Relaxed structures: Pm-3m Na3OCl(100) on I4/mmm Ca4P2O(001)

1 cell of Na3OCl(100) on 1 of Ca4P2O(001), with [001] along [010]; the film is strained by +1.1% and +1.1% in the plane and −0.3% along its normal. The learned potential PET-MAD placed the film on the substrate, for up to three pairs of terminations. DFT then relaxed up to 6 Å on each side of the interface, with the rest of the substrate held and the rest of the film rigid, and the same atoms of each slab alone.

The interface (12 Ca, 5 Cl, 15 Na, 8 O and 6 P atoms), relaxed in r2SCAN+rVV10:
46
Lattice="4.4829 0 0 0 4.4829 0 0 0 56" pbc="T T F"
Ca 0.003 0.005 6.986
P 2.236 2.239 7.435
Ca 4.48 2.241 9.499
Ca 2.239 4.482 9.496
O 4.482 4.481 9.455
P 2.241 2.241 11.556
Ca 0 0 12.115
Ca 2.241 2.241 14.418
P 0 0 14.978
Ca 2.241 0 17.019
Ca 0 2.241 17.019
O 2.241 2.241 17.019
P 0 0 19.06
Ca 2.241 2.241 19.619
Ca 0 0 21.922
P 2.241 2.241 22.482
Ca 0.002 2.241 24.504
O 0.002 4.482 24.453
Ca 2.243 4.482 24.504
P 2.245 2.24 26.641
Ca 0.004 0 27.008
Na 0.027 2.235 29.16
O 0.011 4.477 29.176
Na 2.252 4.459 29.164
Cl 2.245 2.256 31.433
Na 0.008 4.471 31.404
O 0.004 0.006 33.616
Na 2.245 0.004 33.616
Na 0.002 2.247 33.616
Na 0.004 0.006 35.827
Cl 2.244 2.246 35.826
O 0.004 0.006 38.037
Na 2.245 0.004 38.037
Na 0.002 2.247 38.037
Na 0.004 0.006 40.248
Cl 2.244 2.246 40.247
O 0.004 0.006 42.458
Na 2.245 0.004 42.458
Na 0.002 2.247 42.458
Cl 2.237 2.26 44.653
Na 0 4.481 44.662
O 0.005 0.006 46.873
Na 0.01 2.248 46.853
Na 2.247 4.481 46.851
Cl 2.23 2.253 48.922
Na 0.009 0.005 49.04

The strained slab of Pm-3m Na3OCl(100) alone (5 Cl, 15 Na and 5 O atoms), relaxed in r2SCAN+rVV10:
25
Lattice="4.4829 0 0 0 4.4829 0 0 0 33.6" pbc="T T F"
O 0.005 0.006 6.898
Na 2.249 0.004 6.87
Na 0.006 2.248 6.869
Na 0.006 0.004 9.1
Cl 2.242 2.249 9.055
O 0.006 0.004 11.307
Na 2.248 0.003 11.307
Na 0.005 2.246 11.306
Na 0.006 0.004 13.517
Cl 2.247 2.245 13.517
O 0.006 0.004 15.728
Na 2.248 0.003 15.728
Na 0.005 2.246 15.727
Na 0.006 0.004 17.938
Cl 2.247 2.245 17.938
O 0.006 0.004 20.149
Na 2.248 0.003 20.149
Na 0.005 2.246 20.148
Cl 2.24 2.258 22.343
Na 0.003 4.48 22.353
Na 0.013 2.246 24.544
Na 2.249 4.48 24.541
O 0.008 0.004 24.564
Cl 2.233 2.252 26.613
Na 0.011 0.003 26.731

The interface (12 Ca, 5 Cl, 15 Na, 8 O and 6 P atoms), relaxed in r2SCAN+rVV10:
46
Lattice="4.4829 0 0 0 4.4829 0 0 0 56" pbc="T T F"
Ca 0.003 0.005 6.81
P 2.236 2.239 7.259
Ca 4.48 2.241 9.323
Ca 2.239 4.482 9.32
O 4.482 4.481 9.279
P 2.241 2.241 11.38
Ca 0 0 11.939
Ca 2.241 2.241 14.243
P 0 0 14.802
Ca 2.241 0 16.843
Ca 0 2.241 16.843
O 2.241 2.241 16.843
P 0 0 18.884
Ca 2.241 2.241 19.443
Ca 0 0 21.747
P 2.241 2.241 22.306
Ca 2.243 0 24.347
Ca 0.001 2.241 24.347
O 0.001 0 24.362
P 2.243 2.242 26.391
Ca 0.005 4.48 26.874
Na 2.257 2.231 29.276
Cl 4.48 0.008 29.585
Na 0.004 2.243 31.548
O 2.245 2.244 31.507
Na 2.241 0.002 31.553
Cl 0.011 0.008 33.741
Na 2.236 2.236 33.73
Na 2.246 0.001 35.943
Na 0.007 2.241 35.943
O 2.248 2.243 35.943
Cl 0.006 0 38.153
Na 2.248 2.242 38.153
Na 2.246 0.001 40.364
Na 0.007 2.241 40.364
O 2.248 2.243 40.364
Cl 0.006 0 42.574
Na 2.248 2.242 42.574
Na 2.246 0.001 44.784
Na 0.007 2.241 44.785
O 2.248 2.243 44.785
Cl 4.479 0.007 47.037
Na 2.241 2.237 46.993
Na 2.249 0 49.22
Na 0.006 2.238 49.222
O 2.245 2.242 49.193

The strained slab of Pm-3m Na3OCl(100) alone (5 Cl, 15 Na and 5 O atoms), relaxed in r2SCAN+rVV10:
25
Lattice="4.4829 0 0 0 4.4829 0 0 0 33.6" pbc="T T F"
Na 2.251 2.24 6.87
Cl 0 0.005 6.989
O 2.248 2.242 9.036
Na 2.246 0.001 9.058
Na 0.008 2.239 9.057
Na 2.25 2.24 11.247
Cl 0.002 0.007 11.257
Na 2.249 0 13.451
Na 0.01 2.24 13.451
O 2.251 2.241 13.451
Na 2.251 2.241 15.662
Cl 0.008 4.482 15.661
Na 2.249 0 17.872
Na 0.01 2.24 17.872
O 2.251 2.241 17.872
Na 2.251 2.241 20.082
Cl 0.008 4.482 20.082
Na 2.249 0 22.293
Na 0.01 2.24 22.293
O 2.251 2.241 22.293
Cl 4.482 0.006 24.545
Na 2.243 2.236 24.501
Na 0.009 2.237 26.73
O 2.248 2.241 26.701
Na 2.252 4.482 26.728
